Relaxed structures: amorphous SiO2/HfO2 with an oxide layer of 50% Ag and 50% Ta

Each slab has the added oxide between SiO2 below and HfO2 above. Learned potentials melted, quenched and relaxed it. DFT then relaxed only its middle, for up to 12 steps.

A slab (Ag4Hf24O108Si24Ta4), relaxed in r2SCAN:
164
Lattice="10.5 0 0 0 10.5 0 0 0 29" pbc="T T F"
O 5.884 4.93 5.237
O 6.747 2.186 5.323
O 7.482 9.965 5.389
O 4.007 6.961 5.522
O 6.456 7.503 5.535
O 4.28 2.982 5.686
O 2.08 8.963 5.73
O 2.395 1.121 5.805
Si 5.82 3.424 5.893
O 1.711 3.65 5.889
O 1.597 6.34 5.859
Si 5.43 6.338 5.965
Si 7.099 0.85 6.19
Si 2.645 7.499 6.211
O 8.898 7.745 6.248
Si 7.484 8.54 6.201
Si 2.865 2.581 6.326
O 9.919 5.189 6.309
Si 1.023 4.974 6.5
Si 1.762 10.338 6.56
O 0.201 0.15 6.889
O 5.765 0.5 7.089
Si 9.241 6.435 7.138
O 8.332 1.097 7.21
O 6.34 3.605 7.434
O 5.428 6.012 7.58
O 7.07 8.876 7.749
O 7.943 5.783 7.829
O 2.886 7.628 7.816
O 3.097 2.569 7.926
Si 9.657 0.679 8.02
O 2.472 10.2 8.004
O 1.308 4.886 8.102
Si 6.574 5.019 8.217
O 10.321 6.966 8.259
Si 6.027 9.979 8.34
Si 3.154 8.936 8.738
O 10.076 2.051 8.814
O 4.735 9.194 8.868
Si 0.361 5.656 9.172
O 9.224 10.23 9.259
Si 2.847 2.604 9.534
O 6.684 0.304 9.582
O 9.73 4.552 9.617
O 6.364 4.852 9.831
O 1.404 3.076 10.021
O 4.145 3.476 9.996
Si 10.167 3.008 10.129
Si 8.165 0.549 10.225
O 2.538 8.758 10.211
O 3.14 1.256 10.461
O 1.1 6.18 10.502
O 8.598 2.073 10.611
Si 5.217 4.268 10.845
O 4.339 5.375 11.617
O 8.188 10.263 11.656
O 10.29 3.402 11.782
Si 2.536 8.787 11.805
Ag 8.234 4.696 11.966
Si 3.075 1.217 12.085
O 6.043 3.488 12.055
Si 0.785 6.399 12.078
O 1.26 7.973 12.382
O 3.883 8.05 12.384
O 9.762 6.285 12.536
O 2.573 10.23 12.49
O 1.966 2.184 12.739
O 4.537 1.5 12.767
Si 8.497 0.591 12.997
Si 0.409 2.581 13.021
O 1.846 5.505 12.975
O 9.962 1.252 13.158
Ta 3.986 6.37 13.179
Si 5.814 2.378 13.263
O 7.244 1.584 13.416
Ag 9.126 8.024 13.543
O 5.664 6.29 13.811
O 8.499 9.955 14.17
Ag 6.296 8.22 14.33
O 0.375 3.452 14.363
O 5.522 3.006 14.742
O 3.001 6.452 14.874
Hf 1.451 4.965 15.021
O 6.005 10.132 15.198
Ag 1.107 9.048 15.411
O 2.961 3.655 15.505
O 10.316 6.049 15.526
Hf 7.841 0.331 15.933
O 3.315 8.796 16.2
O 8.324 2.167 16.308
Ta 4.502 3.31 16.402
O 4.946 5.44 16.451
O 9.467 9.908 16.651
Hf 4.79 10.018 16.737
O 4.2 1.453 16.818
Hf 3.494 6.875 16.859
O 1.92 5.476 17.127
O 8.103 7.377 17.062
Ta 9.777 6.564 17.235
Hf 6.643 5.932 17.448
O 8.444 4.967 17.524
O 5.487 7.782 17.53
O 0.65 7.978 17.505
O 6.649 0.179 17.557
O 6.224 3.671 17.724
O 1.406 0.469 18.104
Hf 8.552 2.967 18.063
O 10.466 3.296 18.204
O 3.681 3.855 18.275
Ta 10.174 10.249 18.362
O 3.298 7.438 18.82
O 8.856 0.977 18.879
Hf 1.586 4.226 18.877
O 10.418 5.974 18.942
O 4.566 9.928 18.918
O 5.995 5.916 19.373
Hf 6.401 0.588 19.478
Hf 2.873 0.677 19.456
Hf 5.311 3.704 19.543
Hf 1.221 7.559 19.485
Hf 5.152 7.945 19.543
O 10.028 8.896 19.572
O 4.708 1.812 19.652
O 7.146 2.568 19.866
O 2.096 2.455 19.978
O 6.809 9.207 20.012
O 2.079 5.738 20.095
O 2.165 9.382 20.082
O 0.653 0.592 21.637
O 5.904 0.589 21.639
O 0.649 4.079 21.647
O 5.9 4.079 21.641
O 0.652 7.578 21.636
O 5.903 7.579 21.634
O 3.178 0.582 21.828
O 8.428 0.585 21.835
O 3.174 4.078 21.841
O 8.425 4.082 21.844
O 3.174 7.576 21.825
O 8.425 7.583 21.832
Hf 2.058 2.329 22.127
Hf 7.31 2.333 22.129
Hf 2.057 5.826 22.126
Hf 7.31 5.831 22.123
Hf 2.062 9.33 22.114
Hf 7.312 9.334 22.122
Hf 4.644 0.579 23.218
Hf 9.897 0.583 23.221
Hf 4.645 4.077 23.224
Hf 9.893 4.081 23.23
Hf 4.643 7.576 23.213
Hf 9.894 7.582 23.219
O 0.686 2.329 23.601
O 5.934 2.331 23.598
O 0.684 5.834 23.598
O 3.495 5.832 23.649
O 5.933 5.83 23.59
O 0.685 9.334 23.581
O 3.495 9.327 23.639
O 5.933 9.33 23.586
O 8.746 9.332 23.65
O 3.494 2.325 23.653
O 8.746 2.332 23.657
O 8.744 5.837 23.652

A slab (Ag4Hf24O108Si24Ta4), relaxed in r2SCAN:
164
Lattice="10.5 0 0 0 10.5 0 0 0 29" pbc="T T F"
O 0.84 8.941 5.098
O 9.098 7.178 5.34
O 5.346 7.885 5.417
O 3.725 9.862 5.361
O 8.989 4.465 5.603
O 6.382 10.398 5.552
O 1.665 0.791 5.665
O 8.192 1.866 5.758
O 2.261 3.598 5.829
O 4.191 5.452 5.793
O 6.791 5.821 5.818
Si 2.143 9.735 5.802
Si 9.937 8.491 5.877
Si 5.168 9.394 5.985
O 8.937 9.77 5.967
Si 8.383 5.905 6.087
Si 5.375 6.476 6.216
Si 7.77 0.373 6.266
Si 1.586 2.216 6.427
Si 9.028 3.075 6.454
O 0.037 2.566 6.633
Si 2.922 4.879 6.621
O 1.899 6.135 6.86
O 2.336 8.826 7.163
O 10.449 7.977 7.331
Si 1.474 7.513 7.64
O 5.347 9.317 7.613
O 8.534 5.994 7.712
O 2.355 1.893 7.813
O 5.153 6.781 7.813
O 7.542 0.557 7.861
O 8.458 3.424 7.952
O 3.437 4.273 8.052
Si 5.214 8.133 8.728
Si 8.52 4.809 8.823
Si 2.932 2.97 8.867
O 1.495 7.243 9.219
Si 7.605 0.661 9.471
O 3.84 8.32 9.516
O 9.928 4.867 9.606
O 1.737 3.699 9.734
O 3.958 2.237 9.871
O 7.294 4.712 9.881
O 6.392 7.976 9.866
O 8.965 10.405 9.939
O 7.541 2.141 10.045
O 6.373 10.418 10.237
Si 0.623 4.494 10.594
Si 1.141 7.496 10.761
O 3.056 10.422 10.789
Si 7.38 3.46 10.973
O 0.062 8.678 10.953
Si 3.546 8.909 10.986
O 0.534 0.965 11.139
Si 6.316 9.051 11.116
Si 3.667 1.356 11.219
Si 10.002 10.207 11.152
O 0.915 5.974 11.334
O 2.414 7.976 11.65
O 4.887 8.81 11.848
O 0.548 3.592 11.922
O 8.641 3.666 11.897
O 6.091 3.287 11.969
O 2.608 2.142 12.129
O 4.885 1.066 12.203
Si 1.006 2.079 12.225
O 7.318 9.043 12.37
O 9.412 10.356 12.636
Si 5.851 2.061 13.041
O 7.163 1.119 13.311
Ag 2.013 5.38 13.319
Si 7.972 10.206 13.342
Ag 8.138 4.925 13.383
O 0.597 1.769 13.758
O 5.179 2.632 14.378
O 2.423 3.791 14.657
O 8.226 9.766 14.862
O 4.531 5.41 15.015
O 7.56 6.066 14.991
Ta 1.223 2.138 15.498
Ta 3.962 3.416 15.746
O 3.014 1.691 15.856
Ag 9.23 4.989 15.879
Ta 6.069 5.88 16.046
Ag 2.881 6.442 16.106
O 0.464 0.655 16.332
O 0.261 3.562 16.369
O 5.646 7.611 16.515
O 5.748 4.008 16.645
Hf 8.323 10.301 16.76
O 6.526 0.603 16.867
O 2.92 4.058 17.257
O 9.094 1.31 17.885
O 7.188 5.806 18.016
O 9.843 9.241 18.03
O 10.016 5.985 18.071
O 1.996 6.228 18.142
O 7.413 9.058 18.122
O 4.52 2.258 18.174
Hf 0.924 4.34 18.171
O 4.746 5.927 18.331
O 1.883 9.335 18.301
O 1.441 2.3 18.421
O 4.814 9.546 18.382
Hf 0.562 0.469 18.456
Ta 5.743 0.805 18.582
Hf 5.806 7.737 18.558
O 6.922 2.431 18.684
Hf 5.776 4.118 18.706
Hf 0.609 7.667 18.655
O 9.627 3.906 19.394
Hf 8.524 5.779 19.605
Hf 8.598 2.204 19.709
Hf 3.073 2.396 19.724
Hf 3.286 5.924 19.779
Hf 8.531 9.259 19.811
Hf 3.276 9.465 19.801
O 9.649 7.553 20.046
O 4.339 7.697 20.026
O 7.052 0.415 20.1
O 9.726 0.481 20.099
O 4.339 0.75 20.091
O 4.311 4.076 20.07
O 1.822 4.269 20.088
O 1.864 0.591 20.203
O 7.146 4.332 20.235
O 7.121 7.559 20.175
O 1.833 7.608 20.264
O 2.993 2.364 21.873
O 8.241 2.375 21.864
O 2.995 5.87 21.871
O 8.245 5.861 21.864
O 2.991 9.366 21.872
O 8.239 9.363 21.864
O 0.467 2.368 22.059
O 5.715 2.368 22.059
O 0.47 5.869 22.064
O 5.718 5.867 22.057
O 0.465 9.368 22.058
O 5.713 9.368 22.06
Hf 6.831 0.618 22.347
Hf 6.838 4.117 22.35
Hf 6.833 7.618 22.347
Hf 1.584 0.618 22.355
Hf 1.587 4.117 22.355
Hf 1.586 7.619 22.357
Hf 9.499 2.367 23.448
Hf 9.498 9.366 23.448
Hf 4.252 2.366 23.455
Hf 4.255 5.866 23.453
Hf 9.499 5.865 23.451
Hf 4.249 9.366 23.456
O 2.958 0.616 23.826
O 8.208 0.619 23.813
O 2.963 4.119 23.825
O 8.21 4.119 23.826
O 2.961 7.619 23.828
O 8.209 7.614 23.816
O 0.148 0.617 23.877
O 5.401 0.617 23.879
O 0.152 4.115 23.879
O 5.405 4.116 23.877
O 0.149 7.618 23.88
O 5.403 7.616 23.876

A slab (Ag4Hf24O108Si24Ta4), relaxed in r2SCAN:
164
Lattice="10.5 0 0 0 10.5 0 0 0 29" pbc="T T F"
O 9.739 0.756 5.13
O 1.187 9.284 5.259
O 8.251 6.157 5.541
O 9.006 8.667 5.457
O 8.738 3.546 5.556
Si 10.173 9.781 5.716
O 2.245 6.961 5.916
O 3.973 8.956 5.859
O 6.047 0.08 5.975
Si 9.345 2.083 6.04
O 5.645 2.652 6.066
O 3.972 4.904 6.066
O 6.487 8.022 6.128
Si 2.411 8.58 6.131
Si 8.047 7.609 6.255
Si 8.325 4.835 6.478
Si 5.438 9.182 6.534
O 3.032 2.526 6.584
O 0.265 2.458 6.706
Si 4.377 3.445 6.698
Si 6.451 1.424 6.778
Si 2.793 5.747 6.845
O 8.058 1.578 6.901
Si 1.647 2.975 7.339
O 1.712 4.614 7.316
O 6.914 4.845 7.325
O 10.213 9.863 7.337
O 9.506 5.06 7.591
O 2.159 9.079 7.667
O 8.411 7.379 7.864
O 3.34 6.514 8.157
O 5.422 9.258 8.177
O 5.941 1.275 8.311
O 4.755 3.789 8.258
O 0.404 7.352 8.26
Si 0.667 8.96 8.281
Si 9.608 6.411 8.489
Si 6.05 4.673 8.706
O 1.731 2.239 8.768
O 5.59 6.121 9.247
Si 5.588 10.488 9.201
Si 4.064 6.515 9.579
O 0.629 9.401 9.797
O 9.105 6.252 9.993
O 4.26 0.06 10.126
Ag 8.499 1.461 10.142
O 6.745 4.055 10.07
O 10.097 2.798 10.22
O 6.853 10.333 10.249
Si 1.099 2.333 10.277
O 4.06 7.949 10.263
O 3.305 5.49 10.546
O 0.663 5.301 11.018
O 2.2 3.233 11.144
Si 4.007 9.279 11.129
O 1.309 0.984 11.151
Si 1.11 9.918 11.247
Si 2.144 4.828 11.442
Si 9.649 5.686 11.398
Si 6.991 4.272 11.7
O 2.54 9.344 11.781
Si 6.835 9.762 11.817
O 8.577 4.601 11.931
O 7.905 8.563 11.883
O 5.299 9.307 12.129
O 10.426 9.487 12.222
O 6.556 2.85 12.388
O 6.151 5.442 12.479
O 9.805 6.887 12.498
O 7.374 0.446 12.75
Si 9.316 8.421 12.693
Ag 3.742 2.6 12.924
O 2.372 5.073 12.988
Si 6.773 1.728 13.587
O 3.933 6.829 14.129
O 9.06 8.793 14.229
O 5.395 1.168 14.274
Ta 5.408 5.744 14.286
O 4.825 4.027 14.448
Hf 1.931 6.37 14.479
O 1.271 8.235 14.609
O 7.822 2.271 14.678
Ag 0.634 2.65 15.149
O 0.613 4.854 15.056
O 6.373 8.96 15.223
O 7.084 6.317 15.267
O 0.56 0.501 15.416
Ag 3.468 2.703 15.703
Ta 7.99 8.174 15.805
Ta 0.264 9.283 15.881
Hf 5.217 10.396 16.006
O 9.771 7.231 16.069
O 3.348 0.575 16.322
O 4.913 5.785 16.355
O 2.253 6.254 16.451
O 8.951 9.614 16.603
Hf 7.76 2.406 16.699
O 8.609 4.569 16.828
O 6.473 0.955 16.943
Hf 10.373 5.452 16.868
Hf 6.764 5.627 17.309
O 7.443 7.606 17.601
O 1.223 9.045 17.595
O 6.521 3.604 17.723
Ta 3.51 5.591 17.699
O 4.463 9.093 17.709
O 3.796 3.752 17.791
O 1.071 4.189 17.892
Hf 2.809 0.009 18.172
O 8.867 2.231 18.313
O 1.371 1.225 18.717
O 5.147 6.238 18.691
O 10.221 6.685 18.659
O 4.268 1.023 19.078
O 2.736 6.719 19.106
O 7.745 5.655 19.206
Hf 0.995 2.978 19.428
Hf 1 7.95 19.422
Hf 4.565 8.053 19.418
Hf 4.505 2.841 19.505
Hf 8.045 3.629 19.472
Hf 8.202 7.612 19.544
O 2.796 9.159 19.923
O 6.428 8.615 19.97
O 9.761 8.851 20.025
O 2.765 3.667 20.107
O 9.868 3.954 20.136
O 6.197 3.627 20.178
O 1.027 2.537 21.693
O 4.552 2.537 21.695
O 8.04 2.535 21.698
O 1.042 7.787 21.691
O 4.562 7.789 21.688
O 8.052 7.786 21.693
O 1.044 5.062 21.891
O 4.55 5.064 21.892
O 8.046 5.065 21.897
O 1.043 10.315 21.884
O 4.548 10.316 21.882
O 8.046 10.316 21.89
Hf 2.795 3.956 22.175
Hf 6.298 3.951 22.184
Hf 9.792 3.95 22.181
Hf 2.796 9.206 22.168
Hf 6.298 9.201 22.172
Hf 9.794 9.201 22.174
Hf 1.039 1.288 23.276
Hf 4.544 1.287 23.276
Hf 8.042 1.288 23.283
Hf 1.048 6.54 23.277
Hf 4.553 6.542 23.276
Hf 8.05 6.542 23.283
O 2.787 2.586 23.643
O 2.803 7.84 23.64
O 2.793 0.147 23.694
O 6.29 0.141 23.699
O 9.795 0.142 23.701
O 6.292 2.584 23.661
O 9.786 2.585 23.659
O 2.799 5.4 23.7
O 6.297 5.396 23.708
O 9.801 5.394 23.705
O 6.303 7.838 23.651
O 9.799 7.837 23.654

A slab (Ag4Hf24O108Si24Ta4), relaxed in r2SCAN:
164
Lattice="10.5 0 0 0 10.5 0 0 0 29" pbc="T T F"
O 8.508 2.124 5.23
O 8 7.351 5.241
O 0.157 7.94 5.198
O 2.84 7.321 5.28
O 0.565 1.267 5.385
O 5.411 6.386 5.445
O 2.162 9.77 5.394
O 5.884 2.443 5.47
O 3.276 1.653 5.601
O 7.429 4.682 5.598
O 9.048 9.944 5.596
Si 1.643 8.293 5.777
Si 9.2 8.319 5.847
Si 9.534 1 5.863
Si 7.337 3.072 5.904
Si 6.974 6.236 5.917
Si 1.981 0.748 6.01
Si 3.934 6.487 6.139
Si 4.66 1.943 6.419
O 3.195 5.057 6.364
O 4.979 0.571 7.235
O 9.196 7.953 7.45
O 1.437 8.235 7.374
O 9.583 1.3 7.466
O 7.467 2.858 7.512
O 4.41 3.12 7.509
O 7.012 6.582 7.518
O 4.149 7.168 7.581
O 1.915 0.639 7.655
Si 3.121 4.091 7.652
O 1.792 3.168 7.784
O 7.395 0.229 8.082
Si 8.22 1.629 8.27
Si 5.835 0.018 8.488
Si 8.152 7.243 8.478
Si 1.863 1.843 8.747
O 5.357 9.022 8.853
O 3.132 4.957 8.993
Si 4.3 7.816 9.04
Si 1.406 8.292 8.957
O 8.664 6.036 9.439
O 0.887 6.859 9.531
O 7.694 8.392 9.527
O 2.918 8.521 9.497
O 3.194 1.899 9.713
O 8.476 2.154 9.748
O 0.46 9.402 9.671
O 5.755 0.92 9.828
O 0.656 1.798 9.809
O 4.619 6.636 10.166
Si 3.624 5.344 10.47
Si 8.606 5.771 11.047
O 4.194 3.952 11.132
Si 0.968 6.586 11.135
Si 7.7 8.618 11.13
Si 3.542 2.437 11.231
Si 8.366 2.708 11.258
O 7.993 4.298 11.341
Si 0.178 9.37 11.286
Si 6.048 0.758 11.412
Si 0.691 1.763 11.438
O 2.342 5.772 11.389
O 10.144 5.765 11.591
O 9.087 9.312 11.558
O 6.518 9.666 11.617
O 7.717 7.04 11.691
O 0.732 0.224 11.948
O 7.196 1.793 11.906
O 2.067 2.468 11.947
O 9.828 2.485 11.946
O 0.916 8.042 11.872
O 4.592 1.36 11.973
O 3.699 7.296 13.497
Ag 6.678 7.137 13.919
O 3.853 3.039 14.005
Ag 3.679 5.178 14.022
O 3.366 10.338 14.116
O 6.125 0.79 14.36
Ta 4.38 1.373 14.564
O 8.629 6.132 14.696
Ag 0.133 5.658 14.781
Ta 3.457 8.507 14.784
O 1.563 8.542 15.139
O 5.477 8.782 15.217
O 8.904 9.759 15.185
Ag 1.751 3.263 15.623
O 1.923 5.539 15.819
Hf 7.081 10.114 15.832
O 6.307 6.322 16.188
Hf 0.112 9.531 16.193
O 0.725 1.049 16.401
O 4.108 1.564 16.397
O 3.653 7.553 16.534
Hf 8.338 6.427 16.581
O 7.307 1.366 16.664
O 10.057 7.685 17.022
O 7.525 8.342 17.126
Ta 5.489 7.695 17.166
Hf 1.64 6.809 17.313
O 8.156 4.601 17.459
O 5.489 9.599 17.644
O 1.681 8.916 17.749
Hf 7.097 2.786 17.939
O 5.284 3.857 17.867
O 9.588 10.318 17.939
Ta 0.084 1.555 18.135
O 1.873 2.901 18.132
Hf 3.888 2.27 18.261
O 0.386 5.489 18.398
O 9.039 2.559 18.554
O 2.908 5.981 18.718
O 5.552 6.813 18.819
O 5.812 1.56 19.013
Hf 8.875 8.63 19.031
O 8.559 6.671 19.059
O 3.448 0.617 19.18
Hf 9.058 4.788 19.364
Hf 1.817 4.503 19.492
Hf 5.275 5.005 19.529
O 0.85 0.868 19.601
Hf 1.969 9.661 19.554
Hf 5.335 10.142 19.563
O 7.081 4.035 19.873
O 7.146 9.125 19.947
O 3.72 3.655 19.974
O 0.149 8.677 20.027
O 0.108 3.684 20.139
O 3.757 8.82 20.069
O 1.907 4.865 21.686
O 5.405 4.872 21.683
O 8.906 4.866 21.681
O 1.908 10.113 21.685
O 5.406 10.121 21.681
O 8.903 10.117 21.682
O 1.905 2.336 21.877
O 5.405 2.344 21.875
O 8.906 2.339 21.877
O 1.905 7.586 21.879
O 5.405 7.594 21.882
O 8.906 7.589 21.872
Hf 0.157 3.453 22.167
Hf 3.655 3.457 22.167
Hf 7.156 3.457 22.164
Hf 0.156 8.702 22.164
Hf 3.654 8.705 22.169
Hf 7.156 8.707 22.165
Hf 1.905 0.867 23.269
Hf 5.405 0.871 23.265
Hf 8.904 0.868 23.267
Hf 1.905 6.117 23.27
Hf 5.405 6.12 23.27
Hf 8.905 6.119 23.264
O 0.155 4.823 23.638
O 3.656 4.824 23.642
O 7.156 4.825 23.638
O 0.154 10.073 23.636
O 3.657 10.074 23.642
O 7.156 10.075 23.64
O 0.155 2.014 23.696
O 3.655 2.016 23.693
O 7.154 2.018 23.69
O 0.152 7.265 23.693
O 3.653 7.266 23.697
O 7.158 7.267 23.692

A slab (Ag4Hf24O108Si24Ta4), relaxed in r2SCAN:
164
Lattice="10.5 0 0 0 10.5 0 0 0 30" pbc="T T F"
O 2.934 7.616 5.499
O 2.021 5.082 5.652
O 2.283 10.496 5.867
O 10.009 3.853 6.018
O 4.697 5.555 6.057
Si 3.159 6.142 6.183
O 1.854 2.555 6.272
O 7.084 4.106 6.273
Si 2.674 8.983 6.381
Si 1.091 3.98 6.451
O 6.705 0.15 6.631
O 4.266 1.364 6.838
O 9.384 10.019 6.828
Si 2.622 1.268 6.851
Si 8.585 3.684 6.864
Si 6.032 5.204 6.947
O 4.204 9.258 6.958
Si 5.177 0.056 7.238
O 8.49 2.088 7.208
O 6.965 6.523 7.2
O 1.292 8.655 7.212
Si 8.154 0.487 7.359
O 9.471 7.399 7.431
Si 10.236 8.835 7.623
O 2.877 6.383 7.77
O 1.141 4.42 8.017
O 8.774 4.814 8.044
Si 8.352 6.4 8.063
O 2.164 1.002 8.411
O 5.543 4.683 8.421
Si 2.068 5.465 8.833
O 5.476 10.496 8.801
O 8.065 0.122 8.937
O 10.206 9.215 9.204
O 8.198 6.916 9.63
O 3.297 4.767 9.712
Si 1.258 1.134 9.774
Si 4.895 5.052 9.888
O 1.183 6.253 9.895
Si 9.214 10.195 9.941
O 10.115 1.034 10.011
O 5.105 6.642 10.343
Si 5.482 0.385 10.355
O 1.403 2.579 10.44
O 1.775 10.409 10.634
O 4.104 1.207 10.74
O 6.592 1.471 10.905
O 5.623 4.055 10.97
O 5.692 9.381 10.995
Si 8.646 7.487 11.098
O 8.653 9.191 11.119
O 3.319 8.449 11.162
Si 4.854 7.988 11.253
Si 0.898 6.038 11.5
O 10.038 6.928 11.626
O 0.463 4.487 11.83
Si 2.42 9.6 11.834
Si 6.237 2.798 11.858
Si 0.97 2.964 11.98
O 7.572 7.053 12.228
Si 3.666 1.627 12.292
O 2.092 6.363 12.488
O 1.145 8.98 12.592
O 2.456 2.662 12.65
O 7.527 3.167 12.744
Ag 9.43 0.02 12.846
O 3.225 0.143 12.814
O 10.299 2.211 12.841
O 5.175 7.643 12.822
O 5.028 2.295 12.869
Si 6.654 7.435 13.501
Ag 3.687 6.102 14.023
Si 1.081 8.713 14.189
Hf 8.735 2.641 14.258
Ag 1.1 5.373 14.341
O 7.237 8.742 14.253
O 7.913 0.781 14.611
O 6.377 6.327 14.653
O 0.216 7.491 14.666
O 2.633 8.861 14.692
O 0.303 10.077 14.709
O 10.127 3.835 15.131
O 5.182 10.251 15.509
O 7.248 3.228 15.616
Ta 7.012 10.038 15.688
O 1.826 1.514 16.18
Ta 3.589 9.375 16.296
O 2.232 4.679 16.416
O 4.258 7.698 16.441
Ta 0.523 0.107 16.522
O 9.684 1.675 16.456
Hf 0.878 3.243 16.565
O 4.891 4.753 16.609
Hf 5.95 6.562 16.594
Ag 0.547 6.997 16.691
O 7.016 8.294 16.921
O 1.761 9.287 17.013
Ta 6.272 3.464 17.119
O 5.056 2.063 17.193
O 9.535 9.481 17.169
O 7.405 0.345 17.419
O 7.262 5.322 17.552
O 3.809 10.348 17.97
Hf 3.304 5.037 18.118
Hf 8.909 1.41 18.332
O 10.237 3.653 18.334
O 2.34 3.153 18.419
O 1.781 6.393 18.364
O 0.478 0.866 18.462
O 7.643 2.976 18.49
O 4.884 6.427 18.508
Hf 8.259 8.768 18.503
Hf 3.818 1.682 18.697
Hf 8.683 4.915 18.944
O 9.025 6.938 18.917
O 4.912 3.673 19.253
O 8.853 10.32 19.697
O 6.458 9.059 19.76
O 0.587 8.626 19.934
Hf 1.018 3.353 20.052
Hf 1.018 6.738 20.122
Hf 5.282 7.362 20.161
Hf 0.531 0.027 20.299
O 2.477 4.992 20.3
O 2.163 1.596 20.402
O 4.724 1.266 20.452
O 10.239 5.085 20.52
O 3.421 7.963 20.496
O 9.947 1.915 20.609
O 7.634 4.574 20.586
Hf 5.846 3.66 21.051
Hf 5.98 10.432 21.321
O 5.05 5.661 21.36
O 6.935 1.927 21.535
O 7.485 6.996 21.697
O 5.464 8.37 21.96
O 1.937 10.179 21.959
O 1.572 3.535 22.084
O 1.79 6.794 22.099
O 9.947 10.154 22.082
Hf 3.148 1.542 22.221
Hf 8.787 5.222 22.338
O 9.833 7.013 22.336
Hf 8.754 1.4 22.373
O 4.196 3.361 22.373
Hf 3.091 5.155 22.398
Hf 3.379 8.579 22.407
O 4.375 0.003 22.645
O 9.442 3.318 22.578
Hf 8.45 8.522 22.744
O 7.447 10.316 22.741
O 6.878 4.735 23.118
Hf 6.004 6.599 23.197
O 4.009 6.746 23.459
Hf 0.755 10.252 23.672
Hf 0.579 3.367 23.778
Hf 0.694 6.905 23.797
O 1.967 1.584 23.884
O 2.048 8.63 24.037
O 9.963 1.402 24.066
O 1.96 5.01 24.107
O 9.983 5.193 24.119
O 7.28 7.726 24.149
O 10.021 8.663 24.222

A slab (Ag4Hf24O108Si24Ta4), relaxed in r2SCAN:
164
Lattice="10.5 0 0 0 10.5 0 0 0 29" pbc="T T F"
O 0.076 7.246 5.114
O 2.615 6.814 5.29
O 7.717 6.801 5.643
O 3.907 4.44 5.695
O 5.443 2.107 5.781
O 6.523 4.466 5.832
O 1.752 9.341 5.756
O 3.986 0.092 5.94
O 5.176 6.732 5.933
Si 1.427 7.761 5.866
Si 9.23 7.217 6.043
Si 3.738 6.014 6.123
O 6.92 10.473 6.126
O 9.103 8.836 6.229
Si 5.208 3.607 6.258
Si 6.545 5.991 6.399
Si 5.449 0.635 6.46
Si 2.524 10.424 6.688
O 1.488 1.186 6.914
Si 8.323 10.082 6.897
O 9.348 0.839 7.099
O 10.342 3.313 7.128
O 9.539 5.99 7.088
O 1.266 7.563 7.483
Si 0.108 1.765 7.608
O 3.376 6.123 7.708
O 5.057 3.62 7.874
Si 10.142 4.735 7.908
O 5.37 0.556 8.08
O 6.45 5.825 8.05
O 2.964 9.984 8.207
O 7.96 9.428 8.323
O 1.083 5.178 8.519
Si 2.001 6.512 8.479
Si 5.653 4.68 8.937
Si 4.172 0.146 9.085
O 0.407 1.713 9.15
O 9.147 4.397 9.148
Si 8.658 9.265 9.826
O 4.58 5.468 9.882
O 9.786 8.069 9.946
O 6.482 3.76 9.988
O 1.821 7.163 9.962
O 4.864 9.494 9.997
O 3.541 1.22 10.133
O 9.282 0.175 10.422
Si 10.399 1.355 10.623
Si 9.483 4.367 10.728
O 7.396 8.815 10.721
Si 0.393 7.166 10.799
O 10.492 5.588 11.022
Si 5.84 8.899 11.109
O 9.981 2.858 11.168
O 1.194 0.857 11.444
Si 4.654 5.979 11.421
O 5.32 7.433 11.504
Si 2.765 1.3 11.589
Si 6.739 3.904 11.592
O 8.196 4.633 11.668
O 2.855 2.796 12.169
O 5.651 4.946 12.202
O 3.277 5.867 12.223
O 0.526 7.741 12.283
O 6.682 2.567 12.424
O 5.839 9.749 12.495
O 3.436 0.262 12.636
O 8.722 1.733 13.435
Hf 3.083 4.3 13.411
Si 4.768 10.487 13.507
Ag 10.161 3.579 13.622
Si 10.118 7.86 13.649
O 8.775 6.954 13.658
O 9.777 9.46 13.695
Ag 6.96 8.125 13.832
Si 7.069 1.915 13.959
O 5.484 1.288 14.068
Ag 7.96 5.114 14.531
O 1.514 4.564 14.608
O 0.769 1.514 14.732
O 4.432 4.104 14.727
O 4.48 9.379 14.662
Ta 9.627 0.593 14.756
O 0.535 7.286 14.879
O 7.106 3.15 15.101
O 7.571 0.67 15.163
O 3.147 6.843 15.37
Ta 1.375 6.026 16.058
Ta 3.942 8.287 16.137
O 9.825 9.76 16.228
O 9.447 1.991 16.289
Ag 7.738 8.981 16.347
O 2.779 2.399 16.429
O 5.892 7.813 16.437
Hf 0.853 2.697 16.498
O 10.409 4.743 16.493
Hf 4.298 3.582 16.613
O 2.419 9.222 16.584
Hf 7.482 2.049 16.918
O 2.676 5.055 17.194
O 5.473 2.128 17.47
O 5.318 5.257 17.462
O 0.802 7.071 17.607
Hf 0.696 9.514 17.57
O 8.038 6.298 17.72
O 0.912 0.959 17.816
O 7.739 0.329 17.898
Ta 6.327 6.85 18.113
O 4.051 7.483 18.096
O 8.029 3.474 18.196
Hf 9.363 4.824 18.276
O 0.426 3.431 18.601
O 4.266 10.201 18.569
O 3.823 3.44 18.96
Hf 3.84 5.366 19.004
O 9.777 8.873 19.069
O 6.539 8.487 19.154
Hf 4.507 1.538 19.28
O 1.97 8.928 19.381
Hf 0.706 1.804 19.642
Hf 0.586 7.392 19.647
Hf 7.882 10.005 19.587
Hf 3.897 8.693 19.672
O 5.587 6.123 19.843
O 9.734 5.926 19.957
O 2.395 6.302 20.05
O 6.168 0.77 20.113
O 9.505 0.857 20.093
O 2.562 1.167 20.09
O 0.748 2.296 21.715
O 4.239 2.296 21.715
O 7.745 2.292 21.713
O 0.752 7.543 21.696
O 4.235 7.544 21.698
O 7.745 7.538 21.694
O 0.747 5.014 21.908
O 4.247 5.015 21.908
O 7.746 5.009 21.899
O 0.75 10.268 21.898
O 4.245 10.268 21.898
O 7.747 10.264 21.892
Hf 2.497 0.887 22.196
Hf 5.997 0.882 22.191
Hf 9.498 0.881 22.191
Hf 2.496 6.131 22.187
Hf 5.997 6.126 22.182
Hf 9.497 6.125 22.182
Hf 0.747 3.544 23.303
Hf 4.247 3.545 23.302
Hf 7.747 3.542 23.299
Hf 0.749 8.791 23.283
Hf 4.245 8.793 23.284
Hf 7.747 8.79 23.278
O 5.995 7.497 23.649
O 9.498 7.494 23.65
O 2.496 2.249 23.678
O 5.997 2.246 23.668
O 9.496 2.244 23.671
O 2.497 4.694 23.721
O 6 4.691 23.721
O 9.493 4.689 23.72
O 2.495 7.499 23.662
O 2.497 9.941 23.715
O 5.999 9.937 23.71
O 9.495 9.935 23.708
